Relaxed surfaces of ScNbO4 (P2/c)

Miller indices refer to the conventional cell with roughly a = 4.8 Å, b = 5.7 Å, c = 5.1 Å, beta = 90.9°. A slab's termination, or an adsorbate's site, needn't be the most stable one. Unless it was free, the lattice is the bulk crystal's, which may come from another functional.

A (010) slab (4 Nb, 16 O and 4 Sc atoms), relaxed in r2SCAN:
24
Lattice="4.8213 0 0 -0.0951 5.0917 0 0 0 24.9748" pbc="T T F"
O 1.202 2.818 7.448
O 3.477 4.819 7.448
Sc -0.024 1.273 8.075
Nb 2.339 3.819 8.512
O 1.315 0.257 9.08
O 3.459 2.288 9.08
O 1.285 2.815 10.233
O 3.393 4.822 10.233
Nb 2.387 1.273 10.733
Sc -0.071 3.819 11.418
O 1.136 0.457 11.866
O 3.638 2.089 11.866
O 1.088 3.003 13.109
O 3.59 4.634 13.109
Sc -0.024 1.273 13.557
Nb 2.339 3.819 14.242
O 1.333 0.269 14.742
O 3.441 2.277 14.742
O 1.268 2.803 15.895
O 3.411 4.834 15.895
Nb 2.387 1.273 16.463
Sc -0.071 3.819 16.9
O 1.249 0.272 17.527
O 3.524 2.274 17.527

A (11-1) slab (8 Nb, 32 O and 8 Sc atoms), relaxed in r2SCAN:
48
Lattice="6.9471 0 0 -3.28 6.6967 0 0 0 26.2284" pbc="T T F"
O 4.802 3.371 7.544
O 0.518 3.29 7.674
O 2.9 1.264 7.79
O 5.871 0.794 8.346
Sc 0.966 1.373 8.395
O -2.121 5.886 8.425
Nb -0.662 4.44 8.522
Nb 4.331 1.961 8.649
Sc 2.878 5.446 8.915
O 0.774 5.501 9.286
O 2.98 3.466 9.555
O -1.144 3.325 9.911
O 1.154 1.497 10.418
O 3.934 1.361 10.588
O 3.009 6.081 10.848
Nb 2.607 2.817 11.349
Sc 0.947 6.192 11.339
O -1.086 5.664 11.515
O 1.165 4.008 11.676
Nb 0.797 0.166 11.843
Sc -0.843 3.503 11.918
O 4.024 3.6 12.318
O -0.684 1.587 12.606
O 2.115 1.477 12.778
O 1.165 6.322 13.451
O -2.983 6.213 13.623
O -0.744 4.2 13.91
Sc 4.123 4.297 14.31
Nb 5.763 0.936 14.385
O 2.115 3.791 14.552
O 4.366 2.135 14.714
Sc 2.333 1.607 14.889
Nb 0.673 4.983 14.879
O 0.271 1.719 15.381
O -0.654 6.439 15.64
O 2.126 6.303 15.811
O 4.423 4.475 16.317
O 0.3 4.333 16.673
O 2.506 2.299 16.943
Sc 0.402 2.354 17.313
Nb -1.051 5.839 17.579
Nb 3.942 3.359 17.706
O 5.401 1.913 17.804
Sc 2.314 6.427 17.833
O 0.689 0.309 17.883
O 0.38 6.536 18.438
O 2.762 4.51 18.555
O -1.522 4.429 18.684

A (110) slab (6 Nb, 24 O and 6 Sc atoms), relaxed in r2SCAN:
36
Lattice="5.0926 0 0 0.09 7.4562 0 0 0 25.1072" pbc="T T F"
O 1.129 1.545 7.062
O 1.677 5.551 7.124
Sc 1.449 3.547 7.687
Nb 1.207 7.264 7.802
O 4.582 6.88 8.23
O 3.215 2.987 8.314
O 1.985 0.095 9.45
O 0.492 3.848 9.442
Nb 3.884 2.951 10.032
Sc 3.859 6.717 10.098
O 4.627 1.238 10.298
O 2.977 4.871 10.318
O 2.264 2.553 11.094
O 0.524 6.182 11.153
Sc 1.242 0.791 11.395
Nb 1.346 4.512 11.356
O 4.826 3.515 11.886
O 3.057 7.242 12.039
O 2.126 4.554 13.068
O 0.267 0.824 13.221
Sc 3.85 3.548 13.713
Nb 3.836 7.284 13.751
O 2.829 1.787 14.014
O 4.659 5.614 13.954
O 0.466 3.102 14.809
O 2.206 6.925 14.789
Sc 1.324 5.079 15.009
Nb 1.209 1.389 15.075
O 4.6 0.492 15.665
O 3.107 4.245 15.657
O 1.877 1.353 16.793
O 0.601 4.917 16.877
Nb 3.975 4.532 17.305
Sc 3.644 0.793 17.42
O 3.964 2.795 18.046
O 3.506 6.245 17.983

A (111) slab (8 Nb, 32 O and 8 Sc atoms), relaxed in r2SCAN:
48
Lattice="7.0779 0 0 3.3489 6.6624 0 0 0 27.0812" pbc="T T F"
O 4.27 4.241 7.331
O 4.311 0.662 8.284
O 6.544 2.669 8.508
O 0.779 0.21 8.689
Nb 6.043 0.96 8.925
Nb 4.07 4.673 8.964
O 9.26 5.244 9.019
Sc 2.617 0.947 9.318
Sc 7.63 4.209 9.439
O 5.94 5.274 9.64
O 3.769 2.916 9.839
O 8.269 2.525 10.482
O 5.731 0.986 10.774
O 2.974 0.62 11.284
O 4.038 5.36 11.421
O 7.859 4.96 11.612
Sc 4.244 2.302 11.717
Nb 5.849 5.534 11.907
O 5.943 3.451 12.092
Sc 9.446 6.226 12.221
Nb 7.855 2.823 12.27
O 2.658 3.06 12.822
O 7.541 1.114 12.939
O 4.746 0.891 13.34
O 5.681 5.771 13.741
O 2.886 5.548 14.142
O 7.769 3.603 14.26
Nb 2.572 3.839 14.811
Sc 0.981 0.436 14.86
O 4.484 3.212 14.989
Nb 4.578 1.129 15.175
Sc 6.183 4.36 15.364
O 2.567 1.702 15.469
O 6.388 1.302 15.66
O 7.453 6.043 15.798
O 4.696 5.677 16.307
O 2.157 4.137 16.599
O 6.657 3.746 17.242
O 4.487 1.388 17.442
Sc 2.796 2.453 17.642
Sc 7.809 5.715 17.763
O 1.167 1.418 18.062
Nb 6.357 1.989 18.118
Nb 4.384 5.703 18.156
O 9.648 6.452 18.393
O 3.883 3.994 18.573
O 6.116 6 18.797
O 6.157 2.421 19.75
